Relaxed structures from a DFT study of CH2OH adsorbed on Mo/Si-terminated tetragonal MoSi2(110)

They can include metastable forms and reference structures, such as a clean host or a free molecule. Learned potentials proposed many of the starting structures, and made any amorphous part.

A slab (CH3Mo28OSi56), relaxed in rev-vdW-DF2 with the first 42 atoms held:
89
Lattice="12.0174 0 0 -6.0044 10.4182 0 0 0 22.5" pbc="T T F"
Si 10.746 0.245 6
Mo 8.155 0.744 6
Si 5.564 1.243 6
Si 3.021 1.733 6
Mo 0.43 2.232 6
Si 9.857 2.732 6
Si 7.314 3.222 6
Mo 4.723 3.721 6
Si 2.132 4.22 6
Si -0.411 4.71 6
Mo -3.002 5.209 6
Si 6.424 5.708 6
Si 3.881 6.198 6
Mo 1.29 6.697 6
Si -1.301 7.197 6
Si -3.844 7.686 6
Mo 5.583 8.186 6
Si 2.992 8.685 6
Si 0.449 9.175 6
Mo -2.142 9.674 6
Si -4.733 10.173 6
Mo 0 0 8.274
Si 9.426 0.499 8.274
Si 6.884 0.989 8.274
Mo 4.293 1.488 8.274
Si 1.702 1.988 8.274
Si -0.841 2.477 8.274
Mo 8.585 2.977 8.274
Si 5.994 3.476 8.274
Si 3.451 3.966 8.274
Mo 0.86 4.465 8.274
Si -1.731 4.964 8.274
Si 7.744 5.454 8.274
Mo 5.153 5.953 8.274
Si 2.562 6.452 8.274
Si 0.019 6.942 8.274
Mo -2.572 7.441 8.274
Si 6.854 7.941 8.274
Si 4.312 8.431 8.274
Mo 1.721 8.93 8.274
Si -0.871 9.429 8.274
Si -3.413 9.919 8.274
Mo 8.162 0.741 10.507
Mo 0.433 2.231 10.523
Mo 4.726 3.728 10.541
Mo 9.014 5.206 10.516
Mo 1.289 6.701 10.514
Mo 5.585 8.184 10.517
Mo -2.14 9.666 10.507
Si 10.749 0.248 10.563
Si 5.563 1.235 10.557
Si 3.025 1.74 10.58
Si 9.859 2.73 10.57
Si 7.31 3.221 10.562
Si 2.134 4.222 10.586
Si -0.419 4.709 10.56
Si 6.421 5.713 10.586
Si 3.894 6.195 10.588
Si -1.299 7.194 10.569
Si -3.846 7.686 10.566
Si 2.997 8.683 10.561
Si 0.448 9.175 10.568
Si -4.726 10.176 10.559
Mo 0.008 0.004 12.711
Mo 4.304 1.458 12.713
Mo 8.569 2.962 12.718
Mo 0.825 4.473 12.708
Mo -2.574 7.443 12.716
Mo 1.728 8.928 12.715
Si 9.409 0.501 12.811
Si 6.906 0.968 12.796
Si 1.694 2.006 12.844
Si -0.822 2.474 12.826
Si 5.979 3.407 12.792
Si -1.773 4.962 12.837
Si 7.772 5.454 12.819
Mo 5.159 6 12.794
Si 2.524 6.423 12.78
Si 0.042 6.944 12.824
Si 6.833 7.952 12.812
Si 4.331 8.458 12.807
Si -0.897 9.413 12.815
Si -3.393 9.912 12.805
Si 3.392 3.899 13.131
C 3.71 4.389 15.009
O 4.809 5.381 14.995
H 5.618 4.947 15.323
H 2.844 4.919 15.437
H 3.988 3.553 15.669

A slab (CH3Mo28OSi56), relaxed in rev-vdW-DF2 with the first 42 atoms held:
89
Lattice="12.0174 0 0 -6.0044 10.4182 0 0 0 22.5" pbc="T T F"
Si 10.746 0.245 6
Mo 8.155 0.744 6
Si 5.564 1.243 6
Si 3.021 1.733 6
Mo 0.43 2.232 6
Si 9.857 2.732 6
Si 7.314 3.222 6
Mo 4.723 3.721 6
Si 2.132 4.22 6
Si -0.411 4.71 6
Mo -3.002 5.209 6
Si 6.424 5.708 6
Si 3.881 6.198 6
Mo 1.29 6.697 6
Si -1.301 7.197 6
Si -3.844 7.686 6
Mo 5.583 8.186 6
Si 2.992 8.685 6
Si 0.449 9.175 6
Mo -2.142 9.674 6
Si -4.733 10.173 6
Mo 0 0 8.274
Si 9.426 0.499 8.274
Si 6.884 0.989 8.274
Mo 4.293 1.488 8.274
Si 1.702 1.988 8.274
Si -0.841 2.477 8.274
Mo 8.585 2.977 8.274
Si 5.994 3.476 8.274
Si 3.451 3.966 8.274
Mo 0.86 4.465 8.274
Si -1.731 4.964 8.274
Si 7.744 5.454 8.274
Mo 5.153 5.953 8.274
Si 2.562 6.452 8.274
Si 0.019 6.942 8.274
Mo -2.572 7.441 8.274
Si 6.854 7.941 8.274
Si 4.312 8.431 8.274
Mo 1.721 8.93 8.274
Si -0.871 9.429 8.274
Si -3.413 9.919 8.274
Mo 8.163 0.744 10.511
Mo 0.428 2.241 10.524
Mo 4.737 3.718 10.519
Mo -3.001 5.208 10.511
Mo 1.285 6.69 10.527
Mo 5.586 8.189 10.507
Mo -2.139 9.667 10.511
Si 10.748 0.246 10.56
Si 5.567 1.241 10.565
Si 3.032 1.744 10.571
Si 9.855 2.732 10.57
Si 7.308 3.222 10.576
Si 2.138 4.216 10.625
Si -0.418 4.711 10.563
Si 6.426 5.709 10.57
Si 3.891 6.183 10.564
Si -1.299 7.194 10.571
Si -3.846 7.683 10.567
Si 2.996 8.685 10.56
Si 0.45 9.177 10.57
Si -4.727 10.173 10.56
Mo 0.006 0.003 12.708
Mo 4.3 1.468 12.714
Mo 8.582 2.973 12.726
Mo 5.158 5.979 12.72
Mo -2.575 7.439 12.719
Mo 1.73 8.927 12.717
Si 9.41 0.5 12.812
Si 6.907 0.988 12.8
Si 1.709 1.994 12.784
Si -0.829 2.456 12.82
Mo 0.837 4.462 12.777
Si -1.754 4.966 12.812
Si 7.773 5.446 12.817
Si 2.583 6.45 12.759
Si 0.046 6.969 12.826
Si 6.831 7.94 12.813
Si 4.333 8.445 12.805
Si -0.895 9.423 12.826
Si -3.395 9.918 12.808
Si 5.917 3.491 12.873
Si 3.504 3.937 13.262
O 1.415 4.537 15.025
C 2.814 4.053 15.098
H 1.403 5.485 15.261
H 2.751 3.05 15.55
H 3.386 4.714 15.768

A slab (CH3Mo28OSi56), relaxed in rev-vdW-DF2 with the first 42 atoms held:
89
Lattice="12.0174 0 0 -6.0044 10.4182 0 0 0 22.5" pbc="T T F"
Si 10.746 0.245 6
Mo 8.155 0.744 6
Si 5.564 1.243 6
Si 3.021 1.733 6
Mo 0.43 2.232 6
Si 9.857 2.732 6
Si 7.314 3.222 6
Mo 4.723 3.721 6
Si 2.132 4.22 6
Si -0.411 4.71 6
Mo -3.002 5.209 6
Si 6.424 5.708 6
Si 3.881 6.198 6
Mo 1.29 6.697 6
Si -1.301 7.197 6
Si -3.844 7.686 6
Mo 5.583 8.186 6
Si 2.992 8.685 6
Si 0.449 9.175 6
Mo -2.142 9.674 6
Si -4.733 10.173 6
Mo 0 0 8.274
Si 9.426 0.499 8.274
Si 6.884 0.989 8.274
Mo 4.293 1.488 8.274
Si 1.702 1.988 8.274
Si -0.841 2.477 8.274
Mo 8.585 2.977 8.274
Si 5.994 3.476 8.274
Si 3.451 3.966 8.274
Mo 0.86 4.465 8.274
Si -1.731 4.964 8.274
Si 7.744 5.454 8.274
Mo 5.153 5.953 8.274
Si 2.562 6.452 8.274
Si 0.019 6.942 8.274
Mo -2.572 7.441 8.274
Si 6.854 7.941 8.274
Si 4.312 8.431 8.274
Mo 1.721 8.93 8.274
Si -0.871 9.429 8.274
Si -3.413 9.919 8.274
Mo 8.159 0.747 10.522
Mo 0.435 2.238 10.508
Mo 4.727 3.721 10.515
Mo -2.999 5.21 10.518
Mo 1.287 6.697 10.515
Mo 5.582 8.177 10.542
Mo -2.137 9.674 10.506
Si 10.749 0.239 10.579
Si 5.568 1.242 10.564
Si 3.018 1.732 10.563
Si 9.86 2.731 10.565
Si 7.315 3.223 10.569
Si 2.135 4.222 10.558
Si -0.412 4.71 10.567
Si 6.42 5.703 10.587
Si 3.894 6.196 10.59
Si -1.298 7.197 10.569
Si -3.846 7.686 10.56
Si 2.994 8.682 10.585
Si 0.444 9.18 10.557
Si -4.733 10.179 10.557
Mo 0.021 0.023 12.716
Mo 4.293 1.49 12.709
Mo 8.591 2.975 12.721
Mo 0.864 4.469 12.714
Mo -2.583 7.454 12.716
Mo 1.686 8.935 12.707
Si 9.412 0.483 12.84
Si 6.906 0.998 12.821
Si 1.684 2.003 12.815
Si -0.813 2.492 12.806
Si 5.974 3.466 12.812
Si 3.455 3.953 12.796
Si -1.766 4.975 12.83
Si 7.772 5.443 12.82
Mo 5.147 5.904 12.795
Si 2.537 6.482 12.786
Si 0.04 6.94 12.826
Si 6.872 8.008 12.787
Si -0.904 9.426 12.82
Si -3.384 9.93 12.801
Si 4.277 8.522 13.123
O 5.069 6.63 14.988
C 4.401 7.952 15.001
H 5.983 6.745 15.308
H 3.401 7.768 15.425
H 4.961 8.631 15.663

A slab (CH3Mo28OSi56), relaxed in rev-vdW-DF2 with the first 42 atoms held:
89
Lattice="12.0174 0 0 -6.0044 10.4182 0 0 0 22.5" pbc="T T F"
Si 10.746 0.245 6
Mo 8.155 0.744 6
Si 5.564 1.243 6
Si 3.021 1.733 6
Mo 0.43 2.232 6
Si 9.857 2.732 6
Si 7.314 3.222 6
Mo 4.723 3.721 6
Si 2.132 4.22 6
Si -0.411 4.71 6
Mo -3.002 5.209 6
Si 6.424 5.708 6
Si 3.881 6.198 6
Mo 1.29 6.697 6
Si -1.301 7.197 6
Si -3.844 7.686 6
Mo 5.583 8.186 6
Si 2.992 8.685 6
Si 0.449 9.175 6
Mo -2.142 9.674 6
Si -4.733 10.173 6
Mo 0 0 8.274
Si 9.426 0.499 8.274
Si 6.884 0.989 8.274
Mo 4.293 1.488 8.274
Si 1.702 1.988 8.274
Si -0.841 2.477 8.274
Mo 8.585 2.977 8.274
Si 5.994 3.476 8.274
Si 3.451 3.966 8.274
Mo 0.86 4.465 8.274
Si -1.731 4.964 8.274
Si 7.744 5.454 8.274
Mo 5.153 5.953 8.274
Si 2.562 6.452 8.274
Si 0.019 6.942 8.274
Mo -2.572 7.441 8.274
Si 6.854 7.941 8.274
Si 4.312 8.431 8.274
Mo 1.721 8.93 8.274
Si -0.871 9.429 8.274
Si -3.413 9.919 8.274
Mo 8.158 0.743 10.523
Mo 0.433 2.24 10.54
Mo 4.722 3.718 10.516
Mo -3.003 5.212 10.514
Mo 1.293 6.696 10.517
Mo 5.586 8.178 10.507
Mo -2.135 9.671 10.507
Si 10.75 0.252 10.58
Si 5.566 1.242 10.57
Si 3.018 1.733 10.561
Si 9.859 2.734 10.586
Si 7.306 3.221 10.56
Si 2.129 4.224 10.586
Si -0.399 4.707 10.588
Si 6.426 5.705 10.569
Si 3.879 6.197 10.566
Si -1.296 7.195 10.561
Si -3.844 7.686 10.568
Si 2.999 8.688 10.559
Si 0.452 9.178 10.563
Si -4.734 10.165 10.557
Mo 4.276 1.473 12.718
Mo 8.549 2.985 12.708
Mo 5.151 5.955 12.716
Mo -2.564 7.44 12.715
Mo 1.729 8.933 12.711
Mo 6.024 10.388 12.712
Si 9.419 0.518 12.844
Si 6.903 0.985 12.826
Si 1.687 1.919 12.79
Si 5.952 3.474 12.837
Si 3.48 3.966 12.819
Mo 0.867 4.51 12.793
Si -1.768 4.934 12.781
Si 7.768 5.455 12.825
Si 2.541 6.464 12.813
Si 0.039 6.969 12.807
Si 6.828 7.925 12.815
Si 4.332 8.424 12.805
Si -0.888 9.431 12.812
Si -3.391 9.897 12.796
Si -0.902 2.411 13.132
C -0.578 2.9 15.01
O 0.526 3.888 14.993
H 1.334 3.449 15.318
H -1.44 3.433 15.44
H -0.301 2.062 15.668

A slab (CH3Mo28OSi56), relaxed in rev-vdW-DF2 with the first 42 atoms held:
89
Lattice="12.0174 0 0 -6.0044 10.4182 0 0 0 22.5" pbc="T T F"
Si 10.746 0.245 6
Mo 8.155 0.744 6
Si 5.564 1.243 6
Si 3.021 1.733 6
Mo 0.43 2.232 6
Si 9.857 2.732 6
Si 7.314 3.222 6
Mo 4.723 3.721 6
Si 2.132 4.22 6
Si -0.411 4.71 6
Mo -3.002 5.209 6
Si 6.424 5.708 6
Si 3.881 6.198 6
Mo 1.29 6.697 6
Si -1.301 7.197 6
Si -3.844 7.686 6
Mo 5.583 8.186 6
Si 2.992 8.685 6
Si 0.449 9.175 6
Mo -2.142 9.674 6
Si -4.733 10.173 6
Mo 0 0 8.274
Si 9.426 0.499 8.274
Si 6.884 0.989 8.274
Mo 4.293 1.488 8.274
Si 1.702 1.988 8.274
Si -0.841 2.477 8.274
Mo 8.585 2.977 8.274
Si 5.994 3.476 8.274
Si 3.451 3.966 8.274
Mo 0.86 4.465 8.274
Si -1.731 4.964 8.274
Si 7.744 5.454 8.274
Mo 5.153 5.953 8.274
Si 2.562 6.452 8.274
Si 0.019 6.942 8.274
Mo -2.572 7.441 8.274
Si 6.854 7.941 8.274
Si 4.312 8.431 8.274
Mo 1.721 8.93 8.274
Si -0.871 9.429 8.274
Si -3.413 9.919 8.274
Mo 8.158 0.747 10.512
Mo 0.43 2.232 10.508
Mo 4.72 3.717 10.511
Mo -2.999 5.222 10.526
Mo 1.285 6.701 10.531
Mo 5.588 8.182 10.532
Mo -2.143 9.671 10.513
Si -4.737 10.172 10.549
Si 10.745 0.245 10.568
Si 5.566 1.246 10.565
Si 3.02 1.736 10.563
Si 9.857 2.731 10.562
Si 7.312 3.221 10.564
Si 2.131 4.22 10.567
Si -0.41 4.711 10.557
Si 6.418 5.707 10.559
Si 3.875 6.195 10.574
Si -1.31 7.204 10.609
Si -3.834 7.683 10.605
Si 2.998 8.685 10.575
Si 0.454 9.176 10.557
Mo 0.01 0.005 12.712
Mo 4.283 1.456 12.715
Mo 8.591 2.999 12.711
Mo 0.852 4.453 12.713
Mo 5.143 5.923 12.718
Mo 1.725 8.953 12.716
Si 9.401 0.51 12.82
Si 6.925 0.998 12.831
Si 1.673 2 12.821
Si -0.812 2.462 12.82
Si 5.951 3.462 12.835
Si 3.474 3.948 12.821
Si -1.731 4.909 12.794
Si 7.71 5.397 12.784
Si -0.841 9.476 12.772
Si -3.428 9.97 12.757
Si 2.521 6.468 12.865
Si 0.067 6.931 12.853
Mo -2.576 7.421 12.893
Si 6.804 7.931 12.855
Si 4.353 8.407 12.867
C -2.6 6.653 14.963
O -2.612 8.087 15.11
H -1.714 8.426 15.31
H -1.705 6.191 15.402
H -3.522 6.252 15.402
